Relaxed structures: R-3m SnSb2Te4(0001) on P-3m1 Rb2PtC2(10-10)

5 cells of SnSb2Te4(0001) on 3 of Rb2PtC2(10-10), with [10-10] along [1-213]; the film is strained by +3.8% and −1.2% in the plane and −1.5% along its normal. The learned potential PET-MAD placed the film on the substrate, for up to three pairs of terminations. DFT then relaxed up to 6 Å on each side of the interface, with the rest of the substrate held and the rest of the film rigid, and the same atoms of each slab alone.

The interface (30 C, 15 Pt, 30 Rb, 20 Sb, 10 Sn and 40 Te atoms), relaxed in r2SCAN+rVV10:
145
Lattice="5.1905 5.3518 0 -10.3811 5.3518 0 0 0 64" pbc="T T F"
Rb -3.556 2.676 7.343
Rb 1.634 2.676 7.343
Rb -3.556 8.028 7.343
Pt -5.407 5.344 8.745
Pt -0.216 5.344 8.745
Pt 4.974 5.344 8.745
C -8.633 5.347 8.782
C -7.368 5.347 8.764
C -3.442 5.347 8.782
C -2.177 5.347 8.764
C 1.748 5.347 8.782
C 3.013 5.347 8.764
Rb -1.453 2.674 10.344
Rb -6.643 8.025 10.344
Rb -1.453 8.025 10.344
Rb -8.969 5.353 11.822
Rb -3.778 5.353 11.822
Rb 1.412 5.353 11.822
Pt -5.191 2.676 13.364
C -3.23 2.676 13.364
C -1.96 2.676 13.364
Pt 0 2.676 13.364
C 1.96 2.676 13.364
C -7.151 8.028 13.364
Pt -5.191 8.028 13.364
C -3.23 8.028 13.364
C -1.96 8.028 13.364
Rb -6.658 5.352 14.909
Rb -1.467 5.352 14.909
Rb 3.723 5.352 14.909
Rb -3.723 2.676 16.454
Rb 1.467 2.676 16.454
Rb -3.723 8.028 16.454
Pt 0 0 17.998
C -8.421 5.352 17.998
C -7.151 5.352 17.998
Pt -5.191 5.352 17.998
C -3.23 5.352 17.998
C -1.96 5.352 17.998
Pt 0 5.352 17.998
C 1.96 5.352 17.998
C 3.23 5.352 17.998
Rb -1.467 2.676 19.544
Rb -6.658 8.028 19.544
Rb -1.467 8.028 19.544
Rb -8.914 5.352 21.088
Rb -3.723 5.352 21.088
Rb 1.467 5.352 21.088
Pt -5.191 2.676 22.633
C -3.23 2.676 22.633
C -1.96 2.676 22.633
Pt 0 2.676 22.633
C 1.96 2.676 22.633
C -7.151 8.028 22.633
Pt -5.191 8.028 22.633
C -3.23 8.028 22.633
C -1.96 8.028 22.633
Rb 3.73 5.349 24.174
Rb -6.662 5.355 24.162
Rb -1.478 5.359 24.18
Rb -3.718 2.68 25.725
Rb 1.452 2.687 25.72
Rb -3.712 8.041 25.762
Pt -10.346 5.361 27.243
C -8.386 5.37 27.247
C -7.114 5.37 27.216
Pt -5.153 5.368 27.222
C 3.267 5.351 27.242
C -3.195 5.366 27.258
C -1.923 5.374 27.255
Pt 0.037 5.365 27.253
C 1.995 5.355 27.26
Rb -1.586 2.664 28.905
Rb -6.934 7.998 28.938
Rb -1.366 8.119 28.947
Te -3.768 2.282 31.88
Te 0.478 3.363 31.873
Te -6.857 5.522 31.857
Te -2.738 6.537 31.897
Te -5.787 9.857 31.87
Sb -1.994 4.042 33.536
Sb 2.21 5.146 33.515
Sb -9.215 6.239 33.507
Sb -5.109 7.278 33.515
Sb -0.985 8.311 33.547
Te -1.279 1.647 35.429
Te -4.393 4.847 35.403
Te -0.251 5.923 35.418
Te -7.505 8.079 35.433
Te -3.357 9.134 35.426
Sn -3.695 2.433 37.309
Sn 0.458 3.503 37.309
Sn -6.809 5.644 37.309
Sn -2.656 6.714 37.309
Sn -5.771 9.925 37.309
Te -6.117 3.162 39.16
Te -1.964 4.232 39.16
Te 2.188 5.303 39.16
Te -9.231 6.373 39.16
Te -5.079 7.443 39.16
Sb -1.271 1.756 41.115
Sb -4.385 4.968 41.115
Sb -0.232 6.038 41.115
Sb -7.499 8.179 41.115
Sb -3.347 9.249 41.115
Te -3.69 2.491 42.741
Te 0.462 3.562 42.741
Te -6.805 5.702 42.741
Te -2.652 6.773 42.741
Te -5.766 9.984 42.741
Te -1.969 4.167 45.77
Te 2.183 5.237 45.77
Te -9.236 6.307 45.77
Te -5.084 7.378 45.77
Te -0.931 8.448 45.77
Sb -1.271 1.684 47.398
Sb -4.385 4.895 47.398
Sb -0.233 5.965 47.398
Sb -7.5 8.106 47.398
Sb -3.347 9.177 47.398
Te -3.697 2.423 49.352
Te 0.456 3.493 49.352
Te -6.811 5.634 49.352
Te -2.659 6.704 49.352
Te -5.773 9.915 49.352
Sn -1.964 4.217 51.207
Sn 2.188 5.287 51.207
Sn -9.231 6.358 51.207
Sn -5.079 7.428 51.207
Sn -0.926 8.498 51.207
Te -1.264 1.782 53.048
Te -4.379 4.993 53.048
Te -0.226 6.063 53.048
Te -7.493 8.204 53.048
Te -3.34 9.274 53.048
Sb -3.693 2.553 55.016
Sb 0.46 3.623 55.016
Sb -6.807 5.764 55.016
Sb -2.655 6.834 55.016
Sb -5.769 10.045 55.016
Te -6.108 3.305 56.651
Te -1.956 4.375 56.651
Te 2.197 5.445 56.651
Te -9.223 6.516 56.651
Te -5.07 7.586 56.651

The strained slab of R-3m SnSb2Te4(0001) alone (20 Sb, 10 Sn and 40 Te atoms), relaxed in r2SCAN+rVV10:
70
Lattice="5.1905 5.3518 0 -10.3811 5.3518 0 0 0 38.4" pbc="T T F"
Te -3.724 2.284 6.801
Te 0.428 3.353 6.801
Te -6.838 5.494 6.801
Te -2.686 6.564 6.801
Te -5.801 9.775 6.802
Sb -1.978 4.093 8.427
Sb 2.174 5.163 8.428
Sb -9.245 6.233 8.428
Sb -5.092 7.304 8.428
Sb -0.94 8.375 8.427
Te -1.286 1.662 10.382
Te -4.4 4.873 10.382
Te -0.248 5.944 10.382
Te -7.515 8.084 10.382
Te -3.362 9.155 10.382
Sn -3.699 2.438 12.248
Sn 0.453 3.509 12.248
Sn -6.814 5.65 12.248
Sn -2.661 6.72 12.248
Sn -5.776 9.931 12.248
Te -6.122 3.167 14.099
Te -1.969 4.238 14.099
Te 2.183 5.308 14.099
Te -9.236 6.378 14.099
Te -5.084 7.449 14.099
Sb -1.276 1.762 16.055
Sb -4.39 4.973 16.055
Sb -0.237 6.043 16.055
Sb -7.504 8.184 16.055
Sb -3.352 9.255 16.055
Te -3.695 2.497 17.68
Te 0.457 3.567 17.68
Te -6.809 5.708 17.68
Te -2.657 6.778 17.68
Te -5.771 9.989 17.68
Te -1.974 4.172 20.709
Te 2.178 5.242 20.709
Te -9.241 6.313 20.709
Te -5.089 7.383 20.709
Te -0.936 8.453 20.709
Sb -1.276 1.69 22.337
Sb -4.39 4.901 22.337
Sb -0.238 5.971 22.337
Sb -7.505 8.112 22.337
Sb -3.352 9.182 22.337
Te -3.702 2.428 24.291
Te 0.451 3.498 24.291
Te -6.816 5.639 24.291
Te -2.664 6.71 24.291
Te -5.778 9.921 24.291
Sn -1.969 4.222 26.146
Sn 2.183 5.293 26.146
Sn -9.236 6.363 26.146
Sn -5.084 7.433 26.146
Sn -0.931 8.504 26.146
Te -1.269 1.787 27.987
Te -4.383 4.998 27.987
Te -0.231 6.069 27.987
Te -7.498 8.209 27.987
Te -3.345 9.28 27.987
Sb -3.698 2.558 29.955
Sb 0.455 3.629 29.955
Sb -6.812 5.77 29.955
Sb -2.66 6.84 29.955
Sb -5.774 10.051 29.955
Te -6.113 3.31 31.59
Te -1.961 4.38 31.59
Te 2.192 5.451 31.59
Te -9.227 6.521 31.59
Te -5.075 7.591 31.59
